Relaxed surfaces of HfGe (P21/m)

Miller indices refer to the conventional cell with roughly a = 10.6 Å, b = 3.9 Å, c = 5.3 Å, beta = 97.1°. A slab's termination, or an adsorbate's site, needn't be the most stable one. Unless it was free, the lattice is the bulk crystal's, which may come from another functional.

A (310) slab (18 Ge and 18 Hf atoms), relaxed in r2SCAN:
36
Lattice="5.3301 0 0 -1.2761 15.7047 0 0 0 21.0122" pbc="T T F"
Ge 3.508 1.899 7.347
Ge 2.214 7.143 7.37
Ge 3.214 12.374 7.383
Hf 3.321 4.544 7.803
Hf 2.099 9.796 7.828
Hf 3.333 15.034 7.843
Ge 0.573 5.199 7.906
Ge -0.483 10.443 7.945
Ge 0.588 15.673 7.902
Hf 0.697 2.459 8.205
Hf -0.559 7.704 8.218
Hf 0.663 12.942 8.244
Ge 2.172 4.203 10.123
Ge 3.274 9.434 10.144
Hf 3.363 1.686 10.225
Hf 2.097 6.91 10.233
Ge 2.157 14.666 10.155
Hf 3.345 12.149 10.25
Hf 4.763 4.755 10.762
Hf 0.681 9.993 10.779
Hf -0.585 15.218 10.788
Ge 0.621 2.238 10.857
Ge -0.496 7.469 10.868
Ge 0.606 12.701 10.889
Hf 2.115 3.962 12.768
Hf 3.337 9.2 12.795
Hf 2.081 14.444 12.807
Ge 2.19 1.231 13.11
Ge 3.261 6.461 13.068
Ge 2.205 11.704 13.107
Hf 4.775 1.869 13.17
Hf 0.679 7.108 13.184
Hf -0.543 12.359 13.209
Ge 4.894 4.53 13.629
Ge 0.564 9.761 13.642
Ge -0.73 15.004 13.665

A (310) slab with H added as an adsorbate (18 Ge, 1 H and 18 Hf atoms), relaxed in r2SCAN with the first 18 atoms held:
37
Lattice="5.3301 0 0 -1.2761 15.7047 0 0 0 21.0122" pbc="T T F"
Ge 3.508 1.899 6.097
Ge 2.214 7.143 6.12
Ge 3.214 12.374 6.133
Hf 3.321 4.544 6.553
Hf 2.099 9.796 6.578
Hf 3.333 15.034 6.593
Ge 0.573 5.199 6.656
Ge -0.483 10.443 6.695
Ge 0.588 15.673 6.652
Hf 0.697 2.459 6.955
Hf -0.559 7.704 6.968
Hf 0.663 12.942 6.994
Ge 2.172 4.203 8.873
Ge 3.274 9.434 8.894
Ge 2.157 14.666 8.905
Hf 3.363 1.686 8.975
Hf 2.097 6.91 8.983
Hf 3.345 12.149 9
Hf 4.763 4.751 9.509
Hf 0.686 10.001 9.537
Hf -0.582 15.218 9.538
Ge 0.619 2.229 9.606
Ge -0.487 7.472 9.616
Ge 0.607 12.706 9.629
Hf 2.079 3.931 11.512
Hf 3.384 9.165 11.601
Hf 2.097 14.462 11.551
Ge 3.191 6.386 11.694
Ge 2.315 11.751 11.821
Ge 2.191 1.227 11.876
Hf 4.772 1.872 11.923
Hf 0.637 7.145 11.944
Hf -0.448 12.374 11.982
Ge 4.867 4.541 12.395
Ge 0.724 9.887 12.424
Ge -0.717 15.012 12.423
H 4.636 8.289 12.839

A (310) slab with H added as an adsorbate (18 Ge, 1 H and 18 Hf atoms), relaxed in r2SCAN with the first 18 atoms held:
37
Lattice="5.3301 0 0 -1.2761 15.7047 0 0 0 21.0122" pbc="T T F"
Ge 3.508 1.899 6.097
Ge 2.214 7.143 6.12
Ge 3.214 12.374 6.133
Hf 3.321 4.544 6.553
Hf 2.099 9.796 6.578
Hf 3.333 15.034 6.593
Ge 0.573 5.199 6.656
Ge -0.483 10.443 6.695
Ge 0.588 15.673 6.652
Hf 0.697 2.459 6.955
Hf -0.559 7.704 6.968
Hf 0.663 12.942 6.994
Ge 2.172 4.203 8.873
Ge 3.274 9.434 8.894
Ge 2.157 14.666 8.905
Hf 3.363 1.686 8.975
Hf 2.097 6.91 8.983
Hf 3.345 12.149 9
Hf 4.757 4.764 9.488
Hf 0.688 9.995 9.521
Hf -0.589 15.222 9.534
Ge 0.622 2.239 9.606
Ge 0.606 12.706 9.636
Ge -0.484 7.475 9.678
Hf 2.125 3.989 11.509
Hf 3.358 9.266 11.547
Hf 2.075 14.479 11.558
Ge 3.285 6.485 11.768
Ge 2.172 1.257 11.866
Hf 4.756 1.892 11.912
Ge 2.202 11.745 11.872
Hf -0.547 12.388 11.956
Hf 0.716 7.129 12.129
Ge 4.88 4.539 12.336
Ge 0.592 9.833 12.388
Ge -0.735 15.028 12.406
H 0.623 7.067 13.973

A (310) slab with N added as an adsorbate (18 Ge, 18 Hf and 1 N atoms), relaxed in r2SCAN with the first 18 atoms held:
37
Lattice="5.3301 0 0 -1.2761 15.7047 0 0 0 21.0122" pbc="T T F"
Ge 3.508 1.899 6.097
Ge 2.214 7.143 6.12
Ge 3.214 12.374 6.133
Hf 3.321 4.544 6.553
Hf 2.099 9.796 6.578
Hf 3.333 15.034 6.593
Ge 0.573 5.199 6.656
Ge -0.483 10.443 6.695
Ge 0.588 15.673 6.652
Hf 0.697 2.459 6.955
Hf -0.559 7.704 6.968
Hf 0.663 12.942 6.994
Ge 2.172 4.203 8.873
Ge 3.274 9.434 8.894
Ge 2.157 14.666 8.905
Hf 3.363 1.686 8.975
Hf 2.097 6.91 8.983
Hf 3.345 12.149 9
Hf 4.772 4.744 9.498
Hf 0.665 10.003 9.523
Hf -0.586 15.221 9.539
Ge 0.628 2.231 9.609
Ge -0.477 7.464 9.621
Ge 0.602 12.706 9.642
Hf 2.134 3.946 11.509
Hf 2.078 14.487 11.548
Ge 3.332 6.375 11.637
Hf 3.181 9.164 11.651
Ge 2.181 11.773 11.757
Ge 2.188 1.248 11.86
Hf 4.768 1.871 11.922
Hf 0.708 7.163 12.017
Hf -0.579 12.429 11.972
Ge 4.939 4.506 12.403
Ge -0.736 15.032 12.433
Ge 0.35 9.918 12.514
N 1.712 8.655 12.978
